Relaxed structures: P63mc PbI2(0001) on P4mm BaTiO3(210)

4 cells of PbI2(0001) on 2 of BaTiO3(210), with [1-100] along [001]; the film is strained by +2.0% and −2.7% in the plane and +0.3% along its normal. The learned potential PET-MAD placed the film on the substrate, for up to three pairs of terminations. DFT then relaxed up to 6 Å on each side of the interface, with the rest of the substrate held and the rest of the film rigid, and the same atoms of each slab alone.

The interface (22 Ba, 32 I, 66 O, 16 Pb and 22 Ti atoms), relaxed in r2SCAN+rVV10:
158
Lattice="8.0758 0 0 0 8.891 0 0 0 60.48" pbc="T T F"
O 3.878 2.6 6.84
O 7.916 2.6 6.84
Ti 2.057 2.871 7.272
Ti 6.095 2.871 7.272
O 1.995 7.292 7.283
O 6.033 7.292 7.283
Ba 4.03 8.812 7.921
Ba 8.068 8.812 7.921
O 1.975 4.438 8.018
O 6.013 4.438 8.018
O 1.952 1.781 8.673
O 5.99 1.781 8.673
Ti 2.083 6.333 8.728
Ti 6.121 6.333 8.728
O 3.945 6.262 8.954
O 7.983 6.262 8.954
O 1.95 8.058 9.831
O 5.988 8.058 9.831
Ba 0.004 3.646 9.861
Ba 4.042 3.646 9.861
O 3.93 0.906 10.624
O 7.968 0.906 10.624
Ti 2.094 0.82 10.762
Ti 6.132 0.82 10.762
O 1.968 5.273 10.775
O 6.005 5.273 10.775
O 1.96 2.625 11.547
O 5.998 2.625 11.547
Ba 0.011 7.054 11.542
Ba 4.049 7.054 11.542
O 1.974 0 12.475
O 6.012 0 12.475
Ti 2.087 4.446 12.475
O 3.953 4.446 12.475
Ti 6.125 4.446 12.475
O 7.991 4.446 12.475
Ba 0.013 1.778 13.364
Ba 4.051 1.778 13.364
O 1.974 6.224 13.364
O 6.012 6.224 13.364
O 1.974 3.556 14.253
O 6.012 3.556 14.253
Ti 2.087 8.002 14.253
O 3.953 8.002 14.253
Ti 6.125 8.002 14.253
O 7.991 8.002 14.253
O 1.974 0.889 15.142
O 6.012 0.889 15.142
Ba 0.013 5.335 15.142
Ba 4.051 5.335 15.142
Ti 2.087 2.667 16.031
O 3.953 2.667 16.031
Ti 6.125 2.667 16.031
O 7.991 2.667 16.031
O 1.974 7.113 16.031
O 6.012 7.113 16.031
Ba 0.013 0 16.92
Ba 4.051 0 16.92
O 1.974 4.446 16.92
O 6.012 4.446 16.92
O 1.974 1.778 17.809
O 6.012 1.778 17.809
Ti 2.087 6.224 17.809
O 3.953 6.224 17.809
Ti 6.125 6.224 17.809
O 7.991 6.224 17.809
Ba 0.013 3.556 18.698
Ba 4.051 3.556 18.698
O 1.974 8.002 18.698
O 6.012 8.002 18.698
Ti 2.087 0.889 19.587
O 3.953 0.889 19.587
Ti 6.125 0.889 19.587
O 7.991 0.889 19.587
O 1.974 5.335 19.587
O 6.012 5.335 19.587
O 1.971 2.685 20.475
O 6.009 2.687 20.465
Ba 0.011 7.134 20.498
Ba 4.049 7.134 20.498
O 1.973 0.03 21.344
O 6.011 0.031 21.342
Ti 2.11 4.477 21.335
Ti 6.151 4.476 21.329
O 3.937 4.451 21.394
O 7.979 4.45 21.393
Ba 0.007 1.732 22.219
Ba 4.038 1.73 22.217
O 1.956 6.194 22.266
O 5.996 6.189 22.266
O 1.974 3.544 23.138
O 6.009 3.523 23.105
Ti 2.048 7.913 23.2
Ti 6.088 7.91 23.201
O 3.962 7.966 23.154
O 8.004 7.968 23.154
O 1.957 0.792 24.159
O 5.992 0.79 24.156
Ba 0.01 5.305 24.294
Ba 4.041 5.309 24.283
Ti 6.078 2.738 24.745
Ti 2.05 2.739 24.779
O 3.976 2.44 24.934
O 7.993 2.441 24.934
O 1.977 7.167 24.89
O 6.015 7.17 24.882
Ba 8.058 8.816 25.648
Ba 4.014 8.808 25.65
O 1.946 4.121 25.832
O 5.982 4.17 25.754
I 2.035 1.402 28.549
I 2.127 5.899 28.481
I 6.251 3.562 28.565
I 6.091 8.057 28.689
Pb 3.613 3.667 30.339
Pb 7.62 5.756 30.471
Pb 3.321 8.026 30.521
Pb 7.434 1.474 30.593
I 0.944 3.624 32.347
I 4.897 5.827 32.301
I 4.815 1.456 32.368
I 0.814 8.004 32.429
I 2.292 1.388 35.667
I 6.329 3.611 35.667
I 2.292 5.834 35.667
I 6.329 8.056 35.667
Pb 4.942 1.392 37.558
Pb 0.904 3.615 37.558
Pb 4.942 5.838 37.558
Pb 0.904 8.061 37.558
I 7.598 1.391 39.445
I 3.56 3.614 39.445
I 7.598 5.837 39.445
I 3.56 8.06 39.445
I 2.193 1.394 42.751
I 6.231 3.617 42.751
I 2.193 5.84 42.751
I 6.231 8.062 42.751
Pb 7.621 1.39 44.642
Pb 3.583 3.613 44.642
Pb 7.621 5.835 44.642
Pb 3.583 8.058 44.642
I 4.967 1.386 46.53
I 0.929 3.609 46.53
I 4.967 5.831 46.53
I 0.929 8.054 46.53
I 2.348 1.386 49.86
I 6.386 3.609 49.86
I 2.348 5.832 49.86
I 6.386 8.054 49.86
Pb 4.992 1.389 51.743
Pb 0.954 3.612 51.743
Pb 4.992 5.835 51.743
Pb 0.954 8.057 51.743
I 7.637 1.385 53.637
I 3.599 3.607 53.637
I 7.637 5.83 53.637
I 3.599 8.053 53.637

The strained slab of P63mc PbI2(0001) alone (32 I and 16 Pb atoms), relaxed in r2SCAN+rVV10:
48
Lattice="8.0758 0 0 0 8.891 0 0 0 38.4" pbc="T T F"
I 2.096 1.395 6.662
I 6.134 3.618 6.662
I 2.096 5.841 6.662
I 6.134 8.063 6.662
Pb 7.531 1.397 8.556
Pb 3.493 3.62 8.556
Pb 7.531 5.843 8.556
Pb 3.493 8.065 8.556
I 4.886 1.398 10.443
I 0.848 3.62 10.443
I 4.886 5.843 10.443
I 0.848 8.066 10.443
I 2.274 1.397 13.769
I 6.312 3.62 13.769
I 2.274 5.843 13.769
I 6.312 8.065 13.769
Pb 4.925 1.401 15.659
Pb 0.887 3.624 15.659
Pb 4.925 5.847 15.659
Pb 0.887 8.069 15.659
I 7.58 1.4 17.546
I 3.542 3.623 17.546
I 7.58 5.846 17.546
I 3.542 8.069 17.546
I 2.175 1.403 20.852
I 6.213 3.626 20.852
I 2.175 5.848 20.852
I 6.213 8.071 20.852
Pb 7.604 1.399 22.743
Pb 3.566 3.622 22.743
Pb 7.604 5.844 22.743
Pb 3.566 8.067 22.743
I 4.95 1.395 24.631
I 0.912 3.618 24.631
I 4.95 5.84 24.631
I 0.912 8.063 24.631
I 2.331 1.395 27.961
I 6.369 3.618 27.961
I 2.331 5.841 27.961
I 6.369 8.063 27.961
Pb 4.974 1.398 29.844
Pb 0.936 3.621 29.844
Pb 4.974 5.843 29.844
Pb 0.936 8.066 29.844
I 7.619 1.393 31.738
I 3.582 3.616 31.738
I 7.619 5.839 31.738
I 3.582 8.062 31.738

The interface (22 Ba, 32 I, 66 O, 16 Pb and 22 Ti atoms), relaxed in r2SCAN+rVV10:
158
Lattice="8.0758 0 0 0 8.891 0 0 0 60.48" pbc="T T F"
O 1.963 1.147 7.045
O 6.001 1.147 7.045
Ba 4.011 5.435 7.177
Ba 8.049 5.435 7.177
O 3.969 2.899 7.833
O 8.007 2.899 7.833
O 1.975 7.042 7.899
O 6.013 7.042 7.899
Ti 2.055 2.573 8.022
Ti 6.093 2.573 8.022
Ba 0.012 0.02 8.477
Ba 4.05 0.02 8.477
O 1.955 4.552 8.632
O 5.993 4.552 8.632
Ti 2.047 6.312 9.608
O 3.962 6.265 9.64
Ti 6.085 6.312 9.608
O 8 6.265 9.64
O 1.974 1.81 9.684
O 6.012 1.81 9.684
O 1.954 8.04 10.526
O 5.992 8.04 10.526
Ba 0.009 3.605 10.579
Ba 4.047 3.605 10.579
Ti 2.115 0.859 11.445
O 3.939 0.886 11.406
Ti 6.153 0.859 11.445
O 7.977 0.886 11.406
O 1.971 5.321 11.446
O 6.009 5.321 11.446
O 1.974 2.667 12.316
O 6.012 2.667 12.316
Ba 0.013 7.113 12.316
Ba 4.051 7.113 12.316
O 1.974 0 13.205
O 6.012 0 13.205
Ti 2.087 4.446 13.205
O 3.953 4.446 13.205
Ti 6.125 4.446 13.205
O 7.991 4.446 13.205
Ba 0.013 1.778 14.094
Ba 4.051 1.778 14.094
O 1.974 6.224 14.094
O 6.012 6.224 14.094
O 1.974 3.556 14.983
O 6.012 3.556 14.983
Ti 2.087 8.002 14.983
O 3.953 8.002 14.983
Ti 6.125 8.002 14.983
O 7.991 8.002 14.983
O 1.974 0.889 15.872
O 6.012 0.889 15.872
Ba 0.013 5.335 15.872
Ba 4.051 5.335 15.872
Ti 2.087 2.667 16.761
O 3.953 2.667 16.761
Ti 6.125 2.667 16.761
O 7.991 2.667 16.761
O 1.974 7.113 16.761
O 6.012 7.113 16.761
Ba 0.013 0 17.65
Ba 4.051 0 17.65
O 1.974 4.446 17.65
O 6.012 4.446 17.65
O 1.974 1.778 18.539
O 6.012 1.778 18.539
Ti 2.087 6.224 18.539
O 3.953 6.224 18.539
Ti 6.125 6.224 18.539
O 7.991 6.224 18.539
Ba 0.013 3.556 19.428
Ba 4.051 3.556 19.428
O 1.974 8.002 19.428
O 6.012 8.002 19.428
Ti 2.087 0.889 20.317
O 3.953 0.889 20.317
Ti 6.125 0.889 20.317
O 7.991 0.889 20.317
O 1.974 5.335 20.317
O 6.012 5.335 20.317
O 1.966 2.712 21.243
Ba 0.014 7.17 21.24
Ba 4.043 7.173 21.24
O 6.001 2.713 21.252
O 1.969 0.062 22.017
O 6.005 0.071 22.029
Ti 2.095 4.499 22.043
Ti 6.126 4.516 22.019
O 3.943 4.43 22.168
O 7.966 4.438 22.158
Ba 0.002 1.696 22.919
Ba 4.053 1.705 22.956
O 1.96 6.182 22.96
O 5.987 6.173 22.959
O 3.965 7.975 23.829
O 7.971 7.968 23.827
O 1.927 3.576 24.041
Ti 2.095 7.917 24.041
Ti 6.112 7.899 24.048
O 6.001 3.559 24.152
O 1.97 0.906 24.723
O 6.021 0.902 24.84
Ba 0.004 5.427 24.826
Ba 4.013 5.395 24.851
Ti 2.013 2.484 25.482
O 6.031 6.925 25.499
O 2 6.986 25.509
Ti 6.173 2.484 25.558
O 7.996 2.743 25.891
O 3.77 2.783 25.918
I 1.745 1.042 28.386
I 5.797 3.453 28.433
I 1.786 5.499 28.377
I 5.864 7.887 28.377
Pb 3.294 7.778 30.23
Pb 7.199 1.125 30.293
Pb 3.064 3.299 30.261
Pb 7.258 5.679 30.314
I 4.574 5.529 32.131
I 4.549 1.089 32.168
I 0.522 3.415 32.191
I 0.566 7.861 32.163
I 1.967 1.147 35.481
I 6.005 3.37 35.481
I 1.967 5.593 35.481
I 6.005 7.815 35.481
Pb 4.618 1.151 37.371
Pb 0.58 3.374 37.371
Pb 4.618 5.597 37.371
Pb 0.58 7.819 37.371
I 7.273 1.15 39.259
I 3.235 3.373 39.259
I 7.273 5.596 39.259
I 3.235 7.819 39.259
I 1.868 1.153 42.565
I 5.906 3.376 42.565
I 1.868 5.598 42.565
I 5.906 7.821 42.565
Pb 7.297 1.149 44.455
Pb 3.259 3.372 44.455
Pb 7.297 5.594 44.455
Pb 3.259 7.817 44.455
I 4.642 1.145 46.344
I 0.604 3.368 46.344
I 4.642 5.59 46.344
I 0.604 7.813 46.344
I 2.024 1.145 49.673
I 6.062 3.368 49.673
I 2.024 5.591 49.673
I 6.062 7.813 49.673
Pb 4.667 1.148 51.557
Pb 0.629 3.371 51.557
Pb 4.667 5.594 51.557
Pb 0.629 7.816 51.557
I 7.312 1.143 53.45
I 3.274 3.366 53.45
I 7.312 5.589 53.45
I 3.274 7.812 53.45
